Relaxed surfaces of CaCdO2 (R-3m)

Miller indices refer to the conventional cell with roughly a = 3.3 Å, c = 16.6 Å. A slab's termination, or an adsorbate's site, needn't be the most stable one. Unless it was free, the lattice is the bulk crystal's, which may come from another functional.

A (10-14) slab (4 Ca, 4 Cd and 8 O atoms), relaxed in r2SCAN+rVV10:
16
Lattice="3.371 0 0 0 6.6235 0 0 0 22.1207" pbc="T T F"
O 0 3.245 7.513
Ca 1.685 4.907 7.491
O 0 6.578 7.525
Cd 1.685 1.613 7.564
O 1.685 4.972 9.827
Ca 0 0.003 9.869
O 1.685 1.658 9.913
Cd 0 3.316 9.879
O 0 0.058 12.208
Cd 1.685 5.023 12.242
Ca 1.685 1.712 12.252
O 0 3.367 12.294
Cd 0 0.103 14.557
O 1.685 1.761 14.595
Ca 0 3.432 14.63
O 1.685 5.095 14.607

A (10-14) slab with CO added as an adsorbate (1 C, 8 Ca, 8 Cd and 17 O atoms), relaxed in r2SCAN+rVV10 with the first 16 atoms held:
34
Lattice="-6.742 0 0 -3.371 -6.6235 0 0 0 22.1207" pbc="T T F"
Ca -5.056 -1.716 6.241
Ca -1.685 -1.716 6.241
Cd -8.427 -5.011 6.314
Cd -5.056 -5.011 6.314
O -6.742 -3.379 6.263
O -3.371 -3.379 6.263
O -6.742 -0.045 6.275
O -3.371 -0.045 6.275
Ca -6.742 -6.62 8.619
Ca -3.371 -6.62 8.619
Cd -6.742 -3.308 8.629
Cd -3.371 -3.308 8.629
O -5.056 -1.651 8.577
O -1.685 -1.651 8.577
O -8.427 -4.966 8.663
O -5.056 -4.966 8.663
O -6.747 -6.562 10.943
O -3.37 -6.56 10.998
Ca -8.438 -4.92 10.97
Ca -5.045 -4.907 11.014
O -6.749 -3.26 11.039
Cd -5.073 -1.59 10.985
Cd -1.666 -1.61 10.959
O -3.35 -3.267 11.056
Cd -6.675 -6.592 13.248
O -8.256 -4.812 13.338
O -5.165 -4.839 13.306
O -1.683 -1.583 13.314
O -4.987 -1.528 13.303
Ca -6.657 -3.106 13.418
Ca -3.433 -3.105 13.43
Cd -0.195 -0.024 13.573
C -8.968 -5.151 14.453
O -2.318 -4.277 15.317

A (10-14) slab with CO added as an adsorbate (1 C, 8 Ca, 8 Cd and 17 O atoms), relaxed in r2SCAN+rVV10 with the first 16 atoms held:
34
Lattice="-6.742 0 0 -3.371 -6.6235 0 0 0 22.1207" pbc="T T F"
Ca -5.056 -1.716 6.241
Ca -1.685 -1.716 6.241
Cd -8.427 -5.011 6.314
Cd -5.056 -5.011 6.314
O -6.742 -3.379 6.263
O -3.371 -3.379 6.263
O -6.742 -0.045 6.275
O -3.371 -0.045 6.275
Ca -6.742 -6.62 8.619
Ca -3.371 -6.62 8.619
Cd -6.742 -3.308 8.629
Cd -3.371 -3.308 8.629
O -5.056 -1.651 8.577
O -1.685 -1.651 8.577
O -8.427 -4.966 8.663
O -5.056 -4.966 8.663
O -6.747 -6.558 10.999
O -3.373 -6.558 10.974
Ca -8.423 -4.91 10.995
Ca -5.064 -4.92 10.976
O -6.722 -3.26 11.027
O -3.384 -3.258 11.031
Cd -5.039 -1.608 10.969
Cd -1.699 -1.576 10.989
Cd -9.973 -6.612 13.329
O -8.491 -4.829 13.273
O -5.007 -4.644 13.346
O -1.608 -1.533 13.281
Ca -6.815 -3.158 13.36
Ca -3.256 -3.119 13.396
O -5.038 -1.615 13.361
Cd -3.576 0.001 13.559
C -5.316 -5.42 14.413
O -4.427 -5.635 15.24

A (10-14) slab with CO added as an adsorbate (1 C, 8 Ca, 8 Cd and 17 O atoms), relaxed in r2SCAN+rVV10 with the first 16 atoms held:
34
Lattice="-6.742 0 0 -3.371 -6.6235 0 0 0 22.1207" pbc="T T F"
Ca -5.056 -1.716 6.241
Ca -1.685 -1.716 6.241
Cd -8.427 -5.011 6.314
Cd -5.056 -5.011 6.314
O -6.742 -3.379 6.263
O -3.371 -3.379 6.263
O -6.742 -0.045 6.275
O -3.371 -0.045 6.275
Ca -6.742 -6.62 8.619
Ca -3.371 -6.62 8.619
Cd -6.742 -3.308 8.629
Cd -3.371 -3.308 8.629
O -5.056 -1.651 8.577
O -1.685 -1.651 8.577
O -8.427 -4.966 8.663
O -5.056 -4.966 8.663
O -6.742 -6.567 10.956
O -3.374 -6.57 10.958
Ca -8.433 -4.909 11
Ca -5.055 -4.91 11.001
O -6.745 -3.258 11.045
O -3.371 -3.255 11.043
Cd -5.055 -1.605 10.992
Cd -1.689 -1.605 10.99
Cd -6.753 -6.521 13.296
Cd -3.369 -6.52 13.306
O -8.427 -4.868 13.341
O -5.065 -4.874 13.342
Ca -6.74 -3.202 13.376
Ca -3.382 -3.209 13.416
O -5.062 -1.529 13.354
O -1.681 -1.523 13.368
C -2.585 -2.093 15.777
O -2.097 -1.383 16.509

A (10-14) slab (8 Ca, 8 Cd and 16 O atoms), relaxed in r2SCAN+rVV10 with the first 16 atoms held:
32
Lattice="-6.742 0 0 -3.371 -6.6235 0 0 0 22.1207" pbc="T T F"
Ca -5.056 -1.716 6.241
Ca -1.685 -1.716 6.241
Cd -8.427 -5.011 6.314
Cd -5.056 -5.011 6.314
O -6.742 -3.379 6.263
O -3.371 -3.379 6.263
O -6.742 -0.045 6.275
O -3.371 -0.045 6.275
Ca -6.742 -6.62 8.619
Ca -3.371 -6.62 8.619
Cd -6.742 -3.308 8.629
Cd -3.371 -3.308 8.629
O -5.056 -1.651 8.577
O -1.685 -1.651 8.577
O -8.427 -4.966 8.663
O -5.056 -4.966 8.663
O -6.742 -6.569 10.959
O -3.371 -6.57 10.958
Ca -8.429 -4.914 11.003
Ca -5.057 -4.913 11.003
O -6.743 -3.26 11.043
O -3.371 -3.259 11.043
Cd -5.057 -1.603 10.992
Cd -1.685 -1.604 10.991
Cd -6.741 -6.526 13.306
Cd -3.37 -6.525 13.307
O -8.427 -4.869 13.346
O -5.055 -4.868 13.346
Ca -6.744 -3.197 13.38
Ca -3.373 -3.194 13.381
O -5.058 -1.535 13.359
O -1.687 -1.534 13.36
